Relaxed crystal structures

Ni2V8O15 (C2/c), relaxed in r2SCAN:
{"group": "C2/c", "cell": {"a": 9.698, "b": 4.945, "c": 20.468, "beta": 93.94}, "sites": [["Ni", "8f", 0.1601, 0.2464, 0.1299], ["V", "8f", 0.0376, 0.2605, 0.97], ["V", "8f", 0.0635, 0.2543, 0.8311], ["V", "8f", 0.137, 0.2592, 0.2707], ["V", "8f", 0.2383, 0.2529, 0.57], ["O", "4e", 0, 0.942, 0.25], ["O", "8f", 0.031, 0.4114, 0.1891], ["O", "8f", 0.0681, 0.1101, 0.6116], ["O", "8f", 0.1021, 0.4389, 0.0478], ["O", "8f", 0.13, 0.0902, 0.4877], ["O", "8f", 0.1645, 0.415, 0.9125], ["O", "8f", 0.1928, 0.0674, 0.3505], ["O", "8f", 0.2281, 0.4042, 0.7848]]}

In8Sn2O15 (C2/c), relaxed in r2SCAN:
{"group": "C2/c", "cell": {"a": 10.256, "b": 5.549, "c": 22.957, "beta": 95.96}, "sites": [["Sn", "8f", 0.1556, 0.2533, 0.1294], ["In", "8f", 0.0515, 0.2476, 0.9725], ["In", "8f", 0.0433, 0.2467, 0.8282], ["In", "8f", 0.1515, 0.2501, 0.2724], ["In", "8f", 0.2519, 0.246, 0.5709], ["O", "4e", 0, 0.9591, 0.25], ["O", "8f", 0.0338, 0.3959, 0.1891], ["O", "8f", 0.0731, 0.0853, 0.6096], ["O", "8f", 0.099, 0.4506, 0.053], ["O", "8f", 0.1294, 0.1054, 0.4914], ["O", "8f", 0.173, 0.3889, 0.9085], ["O", "8f", 0.2039, 0.0428, 0.3507], ["O", "8f", 0.2304, 0.3934, 0.7926]]}

In8Hf2O15 (C2/c), relaxed in r2SCAN:
{"group": "C2/c", "cell": {"a": 10.272, "b": 5.554, "c": 23.02, "beta": 95.83}, "sites": [["Hf", "8f", 0.1542, 0.2596, 0.1293], ["In", "8f", 0.0515, 0.2467, 0.9726], ["In", "8f", 0.0434, 0.2401, 0.828], ["In", "8f", 0.1536, 0.2546, 0.2728], ["In", "8f", 0.2552, 0.2395, 0.5707], ["O", "4e", 0, 0.968, 0.25], ["O", "8f", 0.0347, 0.3992, 0.1871], ["O", "8f", 0.073, 0.0699, 0.6105], ["O", "8f", 0.0946, 0.4481, 0.055], ["O", "8f", 0.1296, 0.1071, 0.4925], ["O", "8f", 0.1725, 0.3798, 0.9083], ["O", "8f", 0.2052, 0.0487, 0.3511], ["O", "8f", 0.2284, 0.3875, 0.793]]}

Ga8Ge2O15 (C2/m), relaxed in r2SCAN:
{"group": "C2/m", "cell": {"a": 12.343, "b": 15.117, "c": 6.016, "beta": 105.09}, "sites": [["Ga", "4i", 0.0987, 0, 0.7998], ["Ge", "8j", 0.1021, 0.1984, 0.8041], ["Ga", "8j", 0.0957, 0.3992, 0.7998], ["Ga", "8j", 0.1576, 0.0988, 0.3203], ["Ga", "8j", 0.1559, 0.301, 0.3217], ["Ga", "4i", 0.1535, 0.5, 0.3175], ["O", "4i", 0.163, 0, 0.1151], ["O", "8j", 0.1591, 0.2001, 0.1224], ["O", "8j", 0.1596, 0.3998, 0.1155], ["O", "4i", 0.1743, 0, 0.5631], ["O", "8j", 0.1712, 0.1991, 0.548], ["O", "8j", 0.1707, 0.4003, 0.5624], ["O", "8j", 0.9913, 0.1012, 0.2541], ["O", "8j", 0.99, 0.2959, 0.2544], ["O", "4i", 0.9914, 0.5, 0.2547]]}

In3SnO6 (Ia-3), relaxed in r2SCAN:
{"group": "Ia-3", "cell": {"a": 10.236}, "sites": [["Sn", "8b", 0.25, 0.25, 0.25], ["In", "24d", 0.4678, 0, 0.25], ["O", "48e", 0.3856, 0.1574, 0.3804]]}

In8Sn2O15 (C2/c), relaxed in HSE06:
{"group": "C2/c", "cell": {"a": 10.267, "b": 5.534, "c": 22.894, "beta": 95.84}, "sites": [["Sn", "8f", 0.1566, 0.2535, 0.1295], ["In", "8f", 0.0511, 0.2474, 0.9725], ["In", "8f", 0.0432, 0.2467, 0.8283], ["In", "8f", 0.1511, 0.2499, 0.2723], ["In", "8f", 0.2515, 0.2457, 0.5708], ["O", "4e", 0, 0.9583, 0.25], ["O", "8f", 0.0344, 0.3961, 0.1888], ["O", "8f", 0.0734, 0.0838, 0.6098], ["O", "8f", 0.0994, 0.449, 0.0531], ["O", "8f", 0.1295, 0.1054, 0.4913], ["O", "8f", 0.1729, 0.3888, 0.9087], ["O", "8f", 0.204, 0.0436, 0.3508], ["O", "8f", 0.2305, 0.3936, 0.7927]]}

Ti2V8O15 (C2/c), relaxed in r2SCAN:
{"group": "C2/c", "cell": {"a": 9.798, "b": 4.969, "c": 20.73, "beta": 94.39}, "sites": [["Ti", "8f", 0.1596, 0.2543, 0.1303], ["V", "8f", 0.0333, 0.2434, 0.9687], ["V", "8f", 0.0668, 0.2378, 0.8299], ["V", "8f", 0.1339, 0.2559, 0.2707], ["V", "8f", 0.236, 0.2421, 0.5679], ["O", "4e", 0, 0.9395, 0.25], ["O", "8f", 0.0344, 0.4117, 0.1866], ["O", "8f", 0.0718, 0.0794, 0.6119], ["O", "8f", 0.1007, 0.4394, 0.0519], ["O", "8f", 0.131, 0.0958, 0.487], ["O", "8f", 0.169, 0.3953, 0.9118], ["O", "8f", 0.2009, 0.0677, 0.3511], ["O", "8f", 0.234, 0.4005, 0.7886]]}

Ga8Sn2O15 (C2/c), relaxed in r2SCAN:
{"group": "C2/c", "cell": {"a": 9.597, "b": 5.136, "c": 21.39, "beta": 95.82}, "sites": [["Sn", "8f", 0.1389, 0.2423, 0.1258], ["Ga", "8f", 0.0467, 0.2548, 0.9682], ["Ga", "8f", 0.056, 0.2512, 0.8256], ["Ga", "8f", 0.1479, 0.2508, 0.2721], ["Ga", "8f", 0.2556, 0.2618, 0.569], ["O", "4e", 0, 0.9495, 0.25], ["O", "8f", 0.0222, 0.4106, 0.1942], ["O", "8f", 0.0667, 0.1461, 0.6112], ["O", "8f", 0.1082, 0.4607, 0.0414], ["O", "8f", 0.126, 0.0884, 0.4885], ["O", "8f", 0.1685, 0.4211, 0.91], ["O", "8f", 0.1917, 0.052, 0.3504], ["O", "8f", 0.2322, 0.4029, 0.7867]]}
